Relaxed structures: Cmcm CsCuO(100) on Fm-3m HfO2(110)

1 cell of CsCuO(100) on 3 of HfO2(110), with [001] along [001]; the film is strained by +4.6% and +2.5% in the plane and −2.8% along its normal. The learned potential PET-MAD placed the film on the substrate, for up to three pairs of terminations. DFT then relaxed up to 6 Å on each side of the interface, with the rest of the substrate held and the rest of the film rigid, and the same atoms of each slab alone.

The interface (16 Cs, 16 Cu, 33 Hf and 82 O atoms), relaxed in r2SCAN+rVV10:
147
Lattice="0 5.0379 0 -10.6871 0 0 0 0 56" pbc="T T F"
O -8.905 1.212 7.455
O -5.343 1.212 7.455
O -1.781 1.212 7.455
O -8.905 3.824 7.452
O -5.343 3.824 7.452
O -1.781 3.824 7.452
Hf -7.124 5.034 7.71
Hf -3.561 5.034 7.71
Hf 0.001 5.034 7.71
Hf -8.904 2.517 9.107
Hf -5.342 2.517 9.107
Hf -1.779 2.517 9.107
O -10.686 1.262 9.279
O -7.124 1.262 9.279
O -3.561 1.262 9.279
O -10.685 3.763 9.278
O -7.123 3.763 9.278
O -3.56 3.763 9.278
Hf -7.126 0 11.131
Hf -3.563 0 11.131
Hf -0.001 0 11.131
O -8.905 1.262 11.059
O -5.343 1.262 11.059
O -1.78 1.262 11.059
O -8.905 3.783 11.059
O -5.343 3.783 11.059
O -1.781 3.783 11.059
O -7.125 1.26 12.845
O -3.562 1.26 12.845
O 0 1.26 12.845
Hf -8.906 2.519 12.845
Hf -5.343 2.519 12.845
Hf -1.781 2.519 12.845
O -7.125 3.779 12.845
O -3.562 3.779 12.845
O 0 3.779 12.845
Hf -7.125 0 14.626
Hf -3.562 0 14.626
Hf 0 0 14.626
O -8.906 1.26 14.626
O -5.343 1.26 14.626
O -1.781 1.26 14.626
O -8.906 3.779 14.626
O -5.343 3.779 14.626
O -1.781 3.779 14.626
O -7.125 1.26 16.407
O -3.562 1.26 16.407
O 0 1.26 16.407
Hf -8.906 2.519 16.407
Hf -5.343 2.519 16.407
Hf -1.781 2.519 16.407
O -7.125 3.779 16.407
O -3.562 3.779 16.407
O 0 3.779 16.407
Hf -7.125 0 18.188
Hf -3.562 0 18.188
Hf 0 0 18.188
O -8.906 1.26 18.188
O -5.343 1.26 18.188
O -1.781 1.26 18.188
O -8.906 3.779 18.188
O -5.343 3.779 18.188
O -1.781 3.779 18.188
O -7.125 1.26 19.969
O -3.562 1.26 19.969
O 0 1.26 19.969
Hf -8.906 2.519 19.969
Hf -5.343 2.519 19.969
Hf -1.781 2.519 19.969
O -7.125 3.779 19.969
O -3.562 3.779 19.969
O 0 3.779 19.969
Hf -10.681 0.025 21.666
Hf -7.126 0.042 21.71
Hf -3.565 0.028 21.662
O -8.893 4.029 21.738
O -5.353 4.038 21.73
O -1.781 4.071 21.671
O -8.897 1.507 21.81
O -5.352 1.515 21.817
O -1.78 1.543 21.8
O -3.539 3.442 23.546
O -7.127 0.941 23.645
O -3.52 0.955 23.553
O -0.039 0.963 23.553
O -0.025 3.454 23.55
O -7.112 3.428 23.703
Hf -8.881 2.291 23.806
Hf -5.367 2.286 23.805
Hf -1.775 2.268 23.803
Hf -3.547 4.743 25.092
Hf -10.666 4.766 25.104
Hf -7.135 4.77 25.349
O -8.995 1.017 25.39
O -5.259 0.998 25.389
O -8.986 3.614 25.442
O -1.784 1.013 25.459
O -5.243 3.602 25.487
O -1.779 3.615 25.484
O -7.156 4.883 27.39
Cs -5.02 2.022 28.014
Cs -1.031 2.42 28.135
Cu -8.228 3.625 28.208
Cu -8.2 1.101 28.258
O -9.08 2.372 29.184
Cu -3.213 4.582 30.847
Cs -10.338 0.231 30.943
O -4.515 0.807 30.916
O -1.914 3.32 30.882
Cu -3.197 2.052 30.965
Cs -6.571 3.359 31.05
O -9.822 0.588 33.857
Cs -5.196 0.637 33.856
Cu -8.514 1.859 33.857
O -7.202 3.128 33.858
Cs -1.143 3.069 33.859
Cu -8.512 4.377 33.857
Cs -10.539 0.637 36.776
O -4.479 0.588 36.777
Cu -3.171 1.859 36.778
Cs -6.486 3.069 36.779
O -1.859 3.128 36.779
Cu -3.169 4.377 36.777
O -9.822 0.588 39.697
Cs -5.196 0.637 39.696
Cu -8.514 1.859 39.698
O -7.202 3.128 39.699
Cs -1.143 3.069 39.699
Cu -8.512 4.377 39.698
Cs -10.539 0.637 42.617
O -4.479 0.588 42.618
Cu -3.171 1.859 42.618
Cs -6.486 3.069 42.619
O -1.859 3.128 42.619
Cu -3.169 4.377 42.618
Cs -5.241 0.607 45.48
Cs -1.101 3.115 45.482
O -9.829 0.6 45.651
Cu -8.518 1.86 45.658
O -7.205 3.119 45.655
Cu -8.516 4.38 45.653
O -4.486 0.616 48.309
Cu -3.173 1.875 48.311
O -1.863 3.135 48.312
Cu -3.174 4.394 48.31
Cs -0.095 0.614 48.504
Cs -6.253 3.112 48.503

The strained slab of Cmcm CsCuO(100) alone (16 Cs, 16 Cu and 16 O atoms), relaxed in r2SCAN+rVV10:
48
Lattice="0 5.0379 0 -10.6871 0 0 0 0 33.6" pbc="T T F"
Cs -5.384 0.54 6.569
Cs -0.869 3.044 6.561
O -9.784 0.548 6.746
Cu -8.469 1.807 6.758
O -7.157 3.067 6.753
Cu -8.473 4.324 6.755
O -4.426 0.527 9.404
Cu -3.118 1.786 9.398
O -1.812 3.045 9.405
Cu -3.12 4.304 9.4
Cs -10.518 0.506 9.556
Cs -6.404 3.061 9.556
O -9.764 0.516 12.421
Cs -5.138 0.566 12.42
Cu -8.456 1.787 12.421
Cs -1.085 2.997 12.422
O -7.144 3.056 12.422
Cu -8.454 4.306 12.421
O -4.421 0.516 15.341
Cs -10.482 0.566 15.34
Cu -3.113 1.787 15.342
Cs -6.428 2.997 15.343
O -1.801 3.056 15.343
Cu -3.111 4.306 15.341
O -9.764 0.516 18.261
Cs -5.138 0.566 18.26
Cu -8.456 1.787 18.262
Cs -1.085 2.997 18.263
O -7.144 3.056 18.263
Cu -8.454 4.306 18.262
O -4.421 0.516 21.182
Cs -10.482 0.566 21.18
Cu -3.113 1.787 21.182
Cs -6.428 2.997 21.183
O -1.801 3.056 21.183
Cu -3.111 4.306 21.182
Cs -5.183 0.535 24.044
Cs -1.043 3.043 24.046
O -9.771 0.528 24.215
Cu -8.46 1.788 24.222
O -7.147 3.047 24.219
Cu -8.458 4.308 24.216
O -4.428 0.544 26.873
Cu -3.115 1.804 26.875
O -1.805 3.064 26.876
Cu -3.116 4.323 26.874
Cs -0.037 0.542 27.068
Cs -6.195 3.04 27.067
